Relaxed surfaces of Zn2Ta2O7 (Fd-3m)

Miller indices refer to the conventional cell with roughly a = 10.1 Å. A slab's termination, or an adsorbate's site, needn't be the most stable one. Unless it was free, the lattice is the bulk crystal's, which may come from another functional.

A (210) slab (70 O, 20 Ta and 20 Zn atoms), relaxed in r2SCAN with the first 43 atoms held:
110
Lattice="10.1704 0 0 -5.0852 11.3708 0 0 0 26.6103" pbc="T T F"
O 1.271 4.659 11.201
O -4.326 10.802 11.43
O -1.271 10.802 11.43
O 1.784 10.802 11.43
O 6.356 5.575 11.659
O 3.814 4.888 11.888
Ta 2.543 3.411 11.998
Zn 7.628 3.411 11.998
Zn 0 9.097 11.998
Ta 5.085 9.097 11.998
O 1.271 1.935 12.109
O 8.899 1.247 12.338
O -1.784 7.391 12.567
O 1.271 7.391 12.567
O 4.326 7.391 12.567
O 3.814 2.164 12.796
O 6.356 1.477 13.025
Zn 2.543 0 13.135
Ta 7.628 0 13.135
Zn 0 5.685 13.135
Ta 5.085 5.685 13.135
O 3.814 9.894 13.246
O -3.814 9.207 13.475
O -1.271 3.98 13.704
O 1.784 3.98 13.704
O 5.844 3.98 13.704
O 1.271 10.123 13.933
O -1.271 9.436 14.162
Zn 0 2.274 14.273
Ta 5.085 2.274 14.273
Ta -2.543 7.96 14.273
Zn 2.543 7.96 14.273
O 6.356 6.483 14.383
O 3.814 5.796 14.612
O 1.271 0.569 14.841
O 4.326 0.569 14.841
O 8.387 0.569 14.841
O -1.271 6.712 15.07
O 1.271 6.025 15.299
Ta 2.543 4.548 15.41
Zn 7.628 4.548 15.41
Ta 0 10.234 15.41
Zn 5.085 10.234 15.41
O -0.888 8.903 7.24
O 3.311 1.962 7.391
O 3.498 10.375 7.866
O 1.039 3.744 7.982
Zn 5.325 10.594 8.151
O 8.237 3.501 8.264
O -0.222 6.124 8.313
Ta -0.182 8.002 8.529
Ta 2.171 2.354 8.623
O -3.775 9.216 8.706
Ta -0.512 4.325 9.005
O 6.177 0.396 9.128
O 1.21 0.725 9.108
Zn 7.174 2.112 9.087
O 6.945 6.367 9.095
O 1.439 8.778 9.115
Zn 5.322 7.648 9.154
Ta 2.493 10.387 9.408
O 4.09 6.26 9.704
O 8.641 0.735 9.783
O -0.037 2.837 10.116
Zn 5.168 4.662 10.128
Zn -2.644 9.892 10.139
O 3.186 2.849 10.169
O -1.183 8.214 10.168
O 3.836 9.36 10.497
O 6.286 3.049 10.589
O -1.348 5.041 10.739
Ta -2.444 6.63 10.704
Ta -0.022 1.122 10.836
Zn 5.271 0.705 10.858
Zn 2.552 6.362 11.007
O 6.432 8.148 11.045
O 3.763 3.021 15.507
O 6.564 2.398 15.624
O 0.71 8.428 15.749
O 3.922 8.384 15.764
Zn 2.311 1.683 15.951
Zn 5.076 6.529 16.185
O -3.213 8.624 16.174
O 1.332 3.424 16.508
Ta -0.032 6.762 16.513
O 1.724 10.658 16.55
Ta 7.519 1.172 16.622
O 6.506 5.287 16.724
Zn 2.412 8.825 16.887
O 8.967 2.252 17.142
O -0.609 5.038 17.068
O 3.5 5.302 17.104
O -1.039 10.22 17.091
O 5.156 11.028 17.226
O 2.734 1.134 17.775
Zn 4.604 0.527 17.887
O 1.622 7.262 17.884
O -0.978 7.708 17.93
Ta -2.569 8.681 17.939
O 6.26 1.294 18.039
Ta -0.235 3.54 18.322
Zn 7.278 5.438 18.432
Ta 1.189 0.35 18.475
Ta 2.532 5.776 18.66
O 6.714 7.3 18.703
O -1.681 4.175 19.222
O 1.245 4.463 19.178
O -3.11 10.142 19.172
O 0.339 1.808 19.269
O 3.633 6.28 19.902

A (211) slab (70 O, 20 Ta and 20 Zn atoms), relaxed in r2SCAN with the first 38 atoms held:
110
Lattice="7.1916 0 0 0 17.6156 0 0 0 25.2801" pbc="T T F"
O 1.798 10.714 10.982
O 1.798 15.118 10.982
O 3.958 3.374 11.393
O 6.829 3.374 11.393
O 3.958 16.586 11.393
O 6.829 16.586 11.393
Zn 0 5.872 11.602
Zn 3.596 5.872 11.602
Ta 0 14.68 11.602
Ta 3.596 14.68 11.602
O 0.362 8.37 11.811
O 3.234 8.37 11.811
O 0.362 12.774 11.811
O 3.234 12.774 11.811
O 5.394 1.03 12.222
O 5.394 14.241 12.222
O 1.798 0.734 12.64
Zn 1.798 2.936 12.64
Ta 5.394 2.936 12.64
O 1.798 5.138 12.64
Ta 1.798 11.744 12.64
Zn 5.394 11.744 12.64
O 5.394 4.842 13.058
O 5.394 9.246 13.058
O 0.362 10.714 13.469
O 3.234 10.714 13.469
O 0.362 15.118 13.469
O 3.234 15.118 13.469
Zn 0 0 13.678
Zn 3.596 0 13.678
Ta 0 8.808 13.678
Ta 3.596 8.808 13.678
O 3.958 2.498 13.887
O 6.829 2.498 13.887
O 3.958 6.902 13.887
O 6.829 6.902 13.887
O 1.798 8.37 14.298
O 1.798 12.774 14.298
O 1.092 6.676 6.849
O 5.299 14.321 6.935
O 1.143 9.831 7.514
O 3.901 6.408 7.745
O 0.239 2.205 7.788
O 2.779 3.817 7.77
Ta 0.436 8.186 7.77
Ta 2.289 5.585 8.088
Zn 0.611 0.444 8.18
O 5.971 8.395 8.548
Zn 2.31 11.099 8.517
Ta 5.304 14.918 8.571
O 1.451 12.713 8.771
O 5.494 16.755 8.751
Zn 1.728 14.691 8.942
O 1.507 16.647 8.933
O 5.312 3.8 9.035
O 0.502 4.981 9.002
Zn 5.201 5.951 9.073
O 1.408 7.591 9.292
O 3.246 9.599 9.31
Ta 7.164 3.182 9.367
Ta 3.504 3.163 9.54
O 4.105 1.335 9.606
O 3.786 14.384 9.574
O 6.716 14.215 9.664
Zn 5.132 9.646 9.759
Zn 7.151 12.129 9.837
O 2.973 5.231 9.883
O 6.9 1.115 10
O 1.761 2.673 10.127
Ta 5.328 0.178 10.518
Ta 1.943 8.885 10.64
O 5.758 11.155 10.693
Zn 1.418 17.582 10.825
O 5.474 6.351 10.877
O 5.474 17.136 14.403
Zn 1.418 5.906 14.455
O 5.758 12.333 14.587
Ta 1.943 14.602 14.641
Ta 5.328 5.694 14.762
O 1.761 3.199 15.153
O 6.9 4.757 15.28
O 2.973 0.641 15.397
Zn 7.151 11.359 15.443
Zn 5.132 13.842 15.522
O 6.716 9.273 15.617
Ta 3.504 2.709 15.74
O 4.105 4.537 15.674
O 3.786 9.104 15.706
Ta 7.164 2.69 15.913
O 3.246 13.889 15.97
O 1.408 15.896 15.988
O 5.312 2.072 16.245
Zn 5.201 17.537 16.207
O 0.502 0.891 16.278
O 1.507 6.84 16.347
Zn 1.728 8.797 16.338
O 5.494 6.733 16.529
O 1.451 10.774 16.51
Ta 5.304 8.569 16.709
O 5.971 15.092 16.733
Zn 2.31 12.389 16.763
Zn 0.611 5.428 17.1
Ta 2.289 0.287 17.192
O 2.779 2.055 17.51
O 0.239 3.667 17.493
Ta 0.436 15.301 17.51
O 3.901 17.079 17.535
O 1.143 13.656 17.767
O 5.299 9.166 18.345
O 1.092 16.812 18.431

A (110) slab (42 O, 12 Ta and 12 Zn atoms), relaxed in r2SCAN with the first 26 atoms held:
66
Lattice="7.1916 0 0 0 10.1704 0 0 0 27.4852" pbc="T T F"
O 3.958 1.271 11.408
O 6.829 1.271 11.408
O 0.362 8.899 11.408
O 3.234 8.899 11.408
Ta 0 0 12.844
Ta 3.596 0 12.844
O 1.798 0.759 12.844
O 5.394 3.302 12.844
O 1.798 3.814 12.844
Zn 0 5.085 12.844
Zn 3.596 5.085 12.844
O 5.394 6.356 12.844
O 1.798 6.869 12.844
O 5.394 9.411 12.844
O 3.958 1.271 14.279
O 6.829 1.271 14.279
O 0.362 8.899 14.279
O 3.234 8.899 14.279
Zn 1.798 2.543 14.642
Ta 5.394 2.543 14.642
Ta 1.798 7.628 14.642
Zn 5.394 7.628 14.642
O 3.958 3.814 15.004
O 6.829 3.814 15.004
O 0.362 6.356 15.004
O 3.234 6.356 15.004
O 3.562 3.494 7.808
Zn 3.113 1.809 8.4
O 1.608 5.011 8.569
O 5.352 5.67 8.61
O 2.216 0.307 9.011
Ta 3.603 4.892 9.011
O 5.051 1.608 9.221
Ta 7.19 5.587 9.309
O 0.781 7.461 9.266
Zn 0.087 9.398 9.467
Zn 3.946 9.849 9.64
O 5.473 8.774 9.777
O 6.67 3.844 10.059
O 3.139 6.443 10.256
O 3.829 3.842 10.539
Ta 5.539 2.491 10.801
O 0.361 5.966 11.119
Ta 1.799 7.516 11.057
Zn 5.365 7.75 11.45
Zn 2.428 2.47 11.74
Zn 3.548 0.042 16.035
O 5.127 8.962 16.008
O 2.126 1.396 16.107
O 5.44 5.827 16.256
O 5.081 1.618 16.43
O 1.826 4.489 16.418
O 1.862 8.517 16.477
Ta 3.676 5.074 16.576
Ta 7.167 5.08 16.609
Zn 6.458 9.863 16.842
Zn 1.186 2.134 17.511
O 4.315 3.787 17.789
O 7.043 3.594 17.908
O 0.332 6.432 17.937
O 3.321 6.381 17.973
O 7.004 0.917 18.1
Ta 1.858 7.55 18.132
Ta 5.451 2.249 18.2
O 4.462 1.467 19.389
O 1.871 8.602 19.504

A (111) slab (56 O, 16 Ta and 16 Zn atoms), relaxed in r2SCAN with the first 38 atoms held:
88
Lattice="7.1916 0 0 0 12.4561 0 0 0 26.6438" pbc="T T F"
Zn 1.798 1.038 11.416
Ta 5.394 1.038 11.416
Ta 0 4.152 11.416
Ta 3.596 4.152 11.416
Ta 1.798 7.266 11.416
Zn 5.394 7.266 11.416
Ta 0 10.38 11.416
Ta 3.596 10.38 11.416
O 1.798 3.532 11.854
O 0.362 6.019 11.854
O 3.234 6.019 11.854
O 5.394 9.76 11.854
O 3.958 12.247 11.854
O 6.829 12.247 11.854
O 5.394 1.456 13.322
O 3.958 3.943 13.322
O 6.829 3.943 13.322
O 1.798 7.684 13.322
O 0.362 10.171 13.322
O 3.234 10.171 13.322
O 1.798 1.038 13.618
O 5.394 7.266 13.618
Zn 0 0 14.352
Zn 3.596 0 14.352
Zn 1.798 3.114 14.352
Ta 5.394 3.114 14.352
Zn 0 6.228 14.352
Zn 3.596 6.228 14.352
Ta 1.798 9.342 14.352
Zn 5.394 9.342 14.352
O 1.798 5.19 15.086
O 5.394 11.418 15.086
O 3.958 2.285 15.381
O 6.829 2.285 15.381
O 5.394 4.772 15.381
O 0.362 8.513 15.381
O 3.234 8.513 15.381
O 1.798 11 15.381
O 5.322 11.475 6.814
O 1.127 4.503 6.947
Zn 6.777 3.724 7.656
O 3.437 6.398 7.95
O 5.043 3.648 8.093
O 1.627 9.419 8.301
Ta 1.952 5.244 8.438
Zn 3.067 8.218 8.626
Ta 5.349 11.52 8.555
Zn 5.086 5.545 8.823
Zn 3.723 2.143 8.946
Zn 0.071 8.391 8.947
Zn 1.903 11.299 8.908
O 5.26 0.782 9.313
O 2.236 0.757 9.433
O 3.917 10.589 9.355
O 6.808 10.672 9.414
O 2.993 4.079 9.463
O 0.427 4.508 9.502
O 1.463 6.842 9.457
O 5.665 7.343 9.454
O 3.205 8.516 10.819
O 5.346 4.782 10.862
O 3.983 2.3 11.022
O 6.772 2.306 11.002
O 0.408 8.564 11.02
O 1.8 10.941 10.967
O 5.402 9.096 16.291
O 0.26 0.118 16.402
O 3.345 0.142 16.416
O 1.792 2.837 16.5
Zn 1.055 4.881 16.806
Zn 5.936 11.113 16.824
O 6.892 6.383 17.071
O 3.969 6.498 17.087
Ta 0.018 1.897 17.222
Ta 3.428 1.98 17.189
Ta 1.894 11.56 17.231
Ta 7.113 8.316 17.321
Ta 3.807 8.39 17.326
O 5.428 1.44 17.695
O 6.878 3.771 17.722
Ta 5.275 5.145 17.741
O 0.315 10.344 17.712
O 1.775 8.081 17.757
O 3.163 10.288 17.819
O 3.998 3.649 17.858
O 1.779 0.971 18.194
O 5.438 8.333 18.45
O 5.365 5.554 19.408
